Relaxed structures from a DFT study of gaseous SnCl2(NMe2)2; name: dichlorobis(dimethylamido)tin

They can include metastable forms and fragments. An ion may have rearranged or come apart. Learned potentials proposed many of the starting structures.

The neutral form of SnCl2(NMe2)2 (4 C, 2 Cl, 12 H, 2 N and 1 Sn atoms, singlet), relaxed in ωB97X-D3(BJ):
21
pbc="F F F"
Sn -0.758 -0.483 0.522
Cl -2.917 -0.876 -0.214
Cl -0.618 -1.378 2.652
C 0.117 -2.644 -1.325
N 0.464 -1.337 -0.788
C 1.887 -1.176 -0.522
H -0.967 -2.712 -1.496
H 0.419 -3.476 -0.659
H 0.62 -2.791 -2.297
H 2.281 -1.929 0.189
H 2.088 -0.175 -0.111
H 2.455 -1.272 -1.465
C -0.817 2.199 1.804
N -0.301 1.441 0.675
C -0.293 2.191 -0.574
H -0.808 1.583 2.715
H -1.85 2.565 1.64
H -0.173 3.078 1.987
H 0.371 3.069 -0.477
H 0.097 1.566 -1.393
H -1.297 2.557 -0.865

The cation of SnCl2(NMe2)2 (4 C, 2 Cl, 12 H, 2 N and 1 Sn atoms, charge +1, doublet), relaxed in ωB97X-D3(BJ):
21
pbc="F F F"
Sn -0.4 -0.697 0.956
Cl -2.6 -1.233 1.061
Cl 0.64 -0.594 2.968
C -0.055 -2.107 -1.615
N 0.626 -1.308 -0.592
C 2.041 -1.644 -0.405
H -1.117 -1.829 -1.688
H 0.008 -3.19 -1.41
H 0.414 -1.912 -2.593
H 2.188 -2.708 -0.149
H 2.489 -1.03 0.39
H 2.585 -1.434 -1.341
C -1.394 2.215 1.543
N -0.629 1.421 0.618
C -0.09 2.064 -0.549
H -1.314 1.802 2.559
H -2.459 2.156 1.24
H -1.082 3.27 1.52
H 0.675 2.798 -0.229
H 0.36 1.326 -1.225
H -0.887 2.634 -1.061

The anion of SnCl2(NMe2)2 (4 C, 2 Cl, 12 H, 2 N and 1 Sn atoms, charge -1, doublet), relaxed in ωB97X-D3(BJ):
21
pbc="F F F"
Sn -0.956 -0.605 0.658
Cl -2.862 -0.522 -1.042
Cl 0.228 -1.153 2.853
C 0.122 -2.552 -1.38
N 0.418 -1.321 -0.686
C 1.806 -1.223 -0.291
H -0.946 -2.59 -1.646
H 0.367 -3.464 -0.789
H 0.703 -2.617 -2.324
H 2.137 -2.054 0.368
H 1.978 -0.281 0.253
H 2.462 -1.226 -1.187
C -0.682 2.184 1.781
N -0.361 1.357 0.642
C -0.511 2.057 -0.615
H -0.57 1.607 2.712
H -1.716 2.599 1.751
H 0.009 3.051 1.841
H 0.188 2.918 -0.662
H -0.277 1.383 -1.453
H -1.537 2.451 -0.782
